Relaxed structures from a DFT study of a regular Si-O bond near the interface of amorphous SiO2 on amorphous InGaZnO4 (model 2)

They can include metastable forms and reference structures, such as a clean host or a free molecule. Learned potentials proposed many of the starting structures, and made any amorphous part.

A reaction's end (FGa20HIn20O150Si35Zn20), relaxed in HSE06:
247
Lattice="11 0 0 0 11 0 0 0 26.7144" pbc="T T T"
In 8.346 5.686 0.044
O 6.951 1.401 0.123
In 0.003 9.042 0.081
O 3.539 9.068 0.134
Zn 9.015 1.146 0.197
O 7.226 3.894 0.522
Zn 10.708 3.512 0.616
O 6.723 6.865 0.729
Zn 5.882 0.1 0.945
O 6.823 9.437 0.911
O 9.751 10.556 0.979
Ga 2.548 10.542 1.104
Zn 2.686 7.581 1.232
O 9.787 7.863 1.351
O 9.495 2.393 1.736
Zn 2.336 2.584 1.728
O 3.984 6.268 1.706
O 4.234 0.033 1.8
O 1.468 9.189 1.806
O 0.979 4.081 2.027
O 9.055 5.329 2.048
O 1.636 0.87 2.149
Zn 10.726 6.537 2.332
In 8.516 9.237 2.269
Zn 10.557 0.757 2.425
In 7.9 3.425 2.587
In 5.746 6.659 2.59
O 1.509 6.843 2.932
O 3.517 3.359 2.966
In 2.866 5.278 3.199
O 6.602 2.024 3.384
O 7.474 7.643 3.447
Ga 4.557 10.276 3.479
O 8.926 10.823 3.531
O 6.762 5.074 3.635
Ga 1.636 8.599 3.632
O 3.532 8.771 3.723
In 0.09 3.634 3.837
Ga 8.499 5.983 3.795
O 6.353 10.199 3.768
Zn 4.802 2.411 4.018
O 0.151 1.654 4.215
Zn 1.908 0.835 4.266
Ga 7.355 0.671 4.421
O 9.151 4.054 4.367
O 4.449 6.276 4.414
O 10.082 6.693 4.397
O 3.856 0.635 4.508
O 0.918 10.018 4.609
Zn 10.086 0.113 5.136
O 1.549 4.665 5.079
Zn 6.881 8.686 5.112
Ga 5.737 5.152 5.321
Ga 3.714 7.728 5.455
O 1.784 7.793 5.535
O 8.617 1.343 5.641
O 4.562 3.673 5.583
O 5.028 9.017 5.969
Ga 2.771 3.644 6.137
In 0.247 6.361 6.104
O 6.635 6.724 6.129
O 8.304 9.568 6.101
O 6.165 0.967 6.247
O 2.337 1.839 6.262
In 9.008 3.245 6.381
O 7.044 4.223 6.396
In 4.311 0.067 6.52
Ga 1.092 9.499 6.457
O 10.997 10.991 6.909
O 3.947 6.694 7.029
O 9.542 5.314 7.075
Zn 7.855 0.386 7.282
Zn 6.154 2.693 7.269
Ga 7.732 5.792 7.313
O 2.694 9.892 7.261
Ga 0.879 1.512 7.398
O 10.854 3.028 7.37
O 10.864 8.339 7.43
Zn 5.55 7.74 7.489
Ga 9.043 8.836 7.574
O 2.807 4.138 7.893
O 8.042 2.276 8.125
O 1.038 6.102 8.155
O 8.207 7.391 8.335
Ga 2.945 5.975 8.364
O 4.402 0.617 8.588
Zn 10.912 4.539 8.59
O 8.365 10.114 8.781
Zn 3.316 2.53 8.881
O 5.391 3.074 8.998
O 1.637 1.481 9.076
O 7.171 5.259 9.054
O 5.415 8.738 9.053
Ga 0.637 7.822 9.216
In 3.541 9.699 9.167
O 2.544 7.737 9.529
Ga 8.593 2.696 9.806
O 4.152 5.766 9.806
Ga 8.683 6.188 9.814
Ga 5.637 4.659 9.908
O 0.479 9.573 10.032
Zn 9.812 10.573 10.028
O 9.479 4.39 10.121
O 9.947 1.508 10.177
O 10.295 7.084 10.22
In 7.023 8.968 10.287
In 5.28 1.354 10.393
Ga 0.677 1.985 10.531
O 3.702 2.638 10.857
O 1.037 3.774 10.915
O 3.465 10.552 11.049
O 7.344 2.153 11.091
Ga 3.674 7.056 11.142
O 7.846 7.139 11.171
O 6.083 10.642 11.272
O 8.701 9.736 11.524
Ga 2.737 3.878 11.703
O 5.922 4.749 11.73
In 1.55 10.091 11.728
Zn 10.566 4.666 11.913
O 5.266 7.857 11.877
O 0.907 1.078 12.102
In 9.623 7.945 12.24
O 2.987 5.65 12.254
O 2.674 8.24 12.252
In 7.602 0.394 12.431
Zn 6.91 3.387 12.666
In 4.368 9.629 12.74
O 10.742 6.308 12.82
In 6.656 6.419 12.765
Zn 1.431 7.041 13.166
O 0.29 9.038 13.283
O 6.193 1.826 13.491
O 2.598 3.396 13.476
O 8.06 4.719 13.549
O 10.334 3.467 13.635
O 8.129 7.573 13.825
O 2.435 10.443 13.78
O 8.945 0.697 13.852
In 0.933 2.1 13.879
O 5.624 10.454 14.134
In 3.43 5.074 14.295
O 5.25 6.207 14.405
Si 1.121 9.834 14.463
Si 9.158 4.096 14.591
Si 5.644 0.951 14.745
O 0.143 0.04 14.96
O 2.156 6.528 15.045
Si 9.51 10.958 15.134
O 4.197 1.466 15.252
O 8.943 9.475 15.335
Si 8.126 8.099 15.352
O 8.311 3.012 15.452
O 4.009 8.227 15.62
O 1.67 2.284 15.718
Si 5.271 7.217 15.702
O 1.414 8.914 15.749
O 9.81 5.039 15.756
O 6.562 8.141 15.792
O 6.635 1.092 16.033
Si 2.5 7.768 16.043
Si 3.188 2.347 16.121
O 3.896 3.924 16.134
O 9.212 0.765 16.493
Si 8.002 1.826 16.492
O 8.794 7.227 16.513
O 5.062 6.186 16.936
F 1.374 4.708 17.095
Si 9.358 5.845 17.088
Si 4.657 4.697 17.402
O 2.531 7.524 17.621
O 3.191 1.941 17.68
O 5.938 3.85 17.799
H 1.331 4.175 17.865
O 8.235 5.031 17.916
O 7.976 2.38 18.009
O 10.461 6.246 18.198
O 0.77 0.774 18.433
Si 7.395 3.794 18.5
O 3.701 4.776 18.674
Si 2.054 1.736 18.793
O 1.43 3.183 19.244
Si 2.574 7.91 19.183
O 9.889 9.767 19.283
O 2.99 9.444 19.455
Si 10.872 0.044 19.585
Si 10.846 6.566 19.732
O 1.138 7.521 19.783
O 2.912 1.065 19.986
O 3.656 7.03 19.976
O 7.326 3.836 20.106
Si 3.825 5.448 20.145
O 9.94 1.135 20.356
O 0.142 5.136 20.469
O 9.72 7.44 20.514
Si 2.575 10.583 20.535
Si 9.313 8.999 20.636
O 0.979 10.508 20.649
Si 1.278 3.996 20.662
O 5.268 5.271 20.769
O 2.669 4.741 21.02
O 7.722 9.065 20.982
Si 6.501 4.441 21.361
Si 9.407 0.607 21.802
O 1.003 2.862 21.77
O 7.79 0.549 21.915
O 9.839 10.001 21.855
O 3.221 10.444 21.975
O 5.875 3.25 22.246
O 7.395 5.452 22.209
Si 7.271 10.021 22.242
O 5.683 9.884 22.326
O 10.05 1.548 22.937
Si 4.424 10.605 23.015
Si 0.477 2.28 23.179
O 4.861 1.113 23.356
O 9.647 5.003 23.391
O 8.809 7.402 23.364
Si 8.275 5.872 23.493
Si 5.304 2.633 23.602
O 7.87 9.733 23.728
O 1.39 1.23 24.021
O 3.955 3.373 24.168
O 0.499 3.504 24.21
O 0.952 6.022 24.288
Si 8.884 8.648 24.394
O 3.93 9.919 24.375
Si 10.793 4.91 24.497
O 6.452 2.799 24.741
O 3.23 7.365 24.794
O 7.544 5.603 24.874
O 10.319 9.142 24.858
Si 2.074 6.393 25.391
Si 4.021 8.663 25.373
O 5.598 8.309 25.465
Si 1.212 1.286 25.649
Si 3.465 3.535 25.698
O 8.176 8.142 25.791
O 2.782 4.981 25.899
O 10.224 4.91 26.034
O 10.789 1.845 26.169
O 2.372 2.394 26.237
O 1.551 10.836 26.26
Si 6.349 2.862 26.36
O 4.753 3.164 26.649
O 1.327 7.16 26.594
Si 6.76 8.215 26.55

A reaction's end (FGa20HIn20O150Si35Zn20), relaxed in HSE06:
247
Lattice="11 0 0 0 11 0 0 0 26.7144" pbc="T T T"
In 8.364 5.687 0.014
O 6.974 1.398 0.122
In 0.041 9.053 0.072
O 3.581 9.104 0.122
Zn 9.039 1.146 0.176
O 7.246 3.897 0.498
Zn 10.723 3.512 0.603
O 6.736 6.869 0.699
Zn 5.907 0.092 0.945
O 6.873 9.444 0.896
O 9.785 10.564 0.966
Ga 2.57 10.577 1.083
Zn 2.727 7.623 1.232
O 9.828 7.871 1.345
O 9.505 2.399 1.714
Zn 2.341 2.614 1.719
O 4.006 6.293 1.698
O 4.253 0.059 1.792
O 1.501 9.217 1.791
O 0.974 4.106 2.026
O 9.056 5.338 2.027
O 1.65 0.895 2.136
Zn 10.754 6.519 2.305
In 8.557 9.239 2.257
Zn 10.574 0.774 2.409
In 7.91 3.436 2.564
In 5.77 6.673 2.572
O 3.528 3.388 2.95
O 1.528 6.865 2.92
In 2.885 5.306 3.195
O 6.606 2.042 3.368
O 7.49 7.657 3.43
Ga 4.556 10.303 3.474
O 8.933 10.839 3.509
O 6.769 5.088 3.629
Ga 1.644 8.618 3.619
O 3.538 8.797 3.725
In 0.098 3.651 3.841
Ga 8.508 5.992 3.776
O 6.352 10.216 3.763
Zn 4.806 2.434 4.013
O 0.151 1.667 4.204
Zn 1.911 0.854 4.252
Ga 7.365 0.683 4.385
O 9.149 4.059 4.35
O 4.459 6.306 4.406
O 10.098 6.687 4.369
O 3.857 0.66 4.5
O 0.912 10.034 4.591
Zn 10.082 0.126 5.125
O 1.551 4.689 5.076
Zn 6.873 8.695 5.095
Ga 5.736 5.172 5.314
O 1.787 7.812 5.525
Ga 3.719 7.753 5.453
O 8.602 1.345 5.627
O 4.553 3.703 5.565
O 5.035 9.039 5.979
Ga 2.774 3.674 6.137
In 0.247 6.375 6.082
O 6.637 6.74 6.124
O 8.302 9.573 6.072
O 2.339 1.869 6.24
O 6.142 1.006 6.264
In 8.981 3.254 6.359
O 7.018 4.233 6.411
Ga 1.083 9.51 6.439
In 4.299 0.098 6.52
O 10.998 0.008 6.895
O 3.951 6.714 7.024
O 9.521 5.327 7.056
O 2.687 9.907 7.238
Zn 7.821 0.395 7.261
Zn 6.138 2.709 7.325
O 10.84 3.043 7.333
Ga 7.716 5.799 7.318
Ga 0.88 1.536 7.366
O 10.841 8.341 7.392
Zn 5.555 7.759 7.493
Ga 9.018 8.834 7.549
O 2.83 4.174 7.893
O 8.023 2.296 8.11
O 1.018 6.102 8.129
O 8.181 7.402 8.339
Ga 2.942 6.015 8.366
Zn 10.867 4.559 8.546
O 4.396 0.602 8.6
O 8.336 10.124 8.746
Zn 3.318 2.592 8.917
O 1.657 1.523 9.035
O 5.377 3.059 9.08
O 7.16 5.26 9.067
O 5.4 8.711 9.09
In 3.523 9.678 9.144
Ga 0.616 7.813 9.176
O 2.524 7.725 9.478
Ga 8.589 2.711 9.782
O 4.164 5.788 9.813
Ga 8.657 6.206 9.828
O 0.492 9.585 9.94
Zn 9.821 10.577 9.95
Ga 5.638 4.67 9.951
O 9.948 1.513 10.09
O 9.472 4.401 10.103
O 10.268 7.114 10.206
In 7.024 8.996 10.291
In 5.166 1.286 10.458
Ga 0.671 1.985 10.479
O 3.655 2.632 10.93
O 1.024 3.757 10.931
O 3.449 10.552 11.027
O 7.404 2.175 11.122
Ga 3.704 7.039 11.164
O 7.817 7.153 11.198
O 6.072 10.635 11.331
O 8.736 9.768 11.467
In 1.507 10.042 11.67
Ga 2.682 3.858 11.79
O 5.951 4.797 11.771
Zn 10.538 4.615 11.901
O 0.821 1.031 12.022
O 5.246 7.872 11.965
In 9.6 7.919 12.239
O 2.635 8.2 12.183
O 3.07 5.616 12.291
In 7.663 0.444 12.361
Zn 6.905 3.408 12.683
O 10.712 6.239 12.792
In 4.287 9.641 12.767
In 6.642 6.457 12.85
Zn 1.367 7.054 13.163
O 0.239 8.892 13.257
O 6.184 1.83 13.445
O 10.256 3.321 13.607
O 2.413 3.479 13.574
O 8.032 4.66 13.684
O 2.25 10.383 13.656
In 0.867 2.005 13.819
O 8.188 7.527 13.872
O 8.235 10.976 14.177
In 3.44 5.157 14.323
O 5.091 10.66 14.299
Si 0.954 9.834 14.424
Si 9.161 3.986 14.644
O 5.288 6.327 14.565
Si 5.485 1.136 14.74
O 10.769 10.919 14.723
O 2.112 6.62 15.03
O 4.212 2.083 15.219
Si 9.274 10.632 15.304
Si 8.134 7.938 15.437
O 1.684 1.179 15.461
O 8.426 2.838 15.523
O 3.962 8.355 15.593
O 6.597 8.419 15.656
O 9.218 9.079 15.742
O 9.928 4.91 15.768
Si 5.311 7.479 15.755
O 1.349 9.009 15.757
Si 2.838 2.055 16.038
Si 2.459 7.873 16.013
O 6.443 1.184 16.057
F 2.028 3.502 16.123
O 3.973 4.751 16.368
Si 7.878 1.711 16.546
O 8.382 6.775 16.528
O 8.986 0.533 16.611
H 3.127 4.432 16.729
Si 9.437 5.697 17.106
O 5.337 6.757 17.214
O 6.302 4.313 17.506
O 3.108 1.842 17.6
Si 5.011 5.226 17.556
O 2.542 7.547 17.587
O 10.573 6.416 18.019
O 7.768 2.28 18.061
O 8.747 4.716 18.183
O 0.733 0.898 18.465
Si 7.475 3.793 18.502
Si 2.057 1.809 18.815
O 4.167 4.933 18.876
Si 2.581 8.003 19.14
O 1.562 3.289 19.229
O 9.896 9.849 19.268
O 2.963 9.553 19.359
Si 10.861 0.127 19.598
Si 10.867 6.65 19.611
O 1.146 7.617 19.739
O 2.932 1.138 19.996
O 7.035 3.934 20.034
O 3.666 7.189 19.999
O 0.147 5.216 20.337
Si 3.902 5.637 20.313
O 9.917 1.196 20.382
O 9.711 7.492 20.391
Si 2.583 10.645 20.503
Si 1.3 4.105 20.607
Si 9.323 9.051 20.6
O 0.987 10.591 20.646
O 2.653 4.902 21.006
O 7.739 9.108 20.973
O 5.221 5.53 21.189
Si 6.454 4.523 21.421
O 0.997 2.993 21.748
Si 9.427 0.642 21.831
O 9.858 10.031 21.84
O 3.254 10.428 21.921
O 7.813 0.578 21.973
O 7.558 5.393 22.16
O 5.875 3.278 22.258
O 5.712 9.9 22.339
Si 7.298 10.04 22.255
O 10.101 1.591 22.942
Si 4.431 10.614 22.989
Si 0.527 2.343 23.153
O 4.84 1.131 23.323
O 8.872 7.401 23.341
O 9.75 5.013 23.385
Si 8.368 5.859 23.466
Si 5.301 2.639 23.6
O 7.903 9.718 23.73
O 1.437 1.269 23.984
O 3.965 3.389 24.176
O 0.583 3.527 24.235
O 1.019 6.05 24.294
O 3.927 9.93 24.346
Si 8.928 8.638 24.383
Si 10.87 4.932 24.512
O 6.456 2.776 24.735
O 7.604 5.582 24.83
O 3.296 7.372 24.805
O 10.355 9.145 24.852
Si 2.132 6.414 25.404
O 5.645 8.367 25.445
Si 4.061 8.693 25.361
Si 1.236 1.31 25.615
Si 3.486 3.548 25.707
O 8.217 8.115 25.775
O 2.822 4.999 25.925
O 10.274 4.936 26.037
O 10.806 1.853 26.141
O 2.385 2.414 26.237
O 1.581 10.862 26.232
Si 6.366 2.853 26.353
Si 6.799 8.226 26.532
O 1.375 7.189 26.595
O 4.773 3.16 26.653
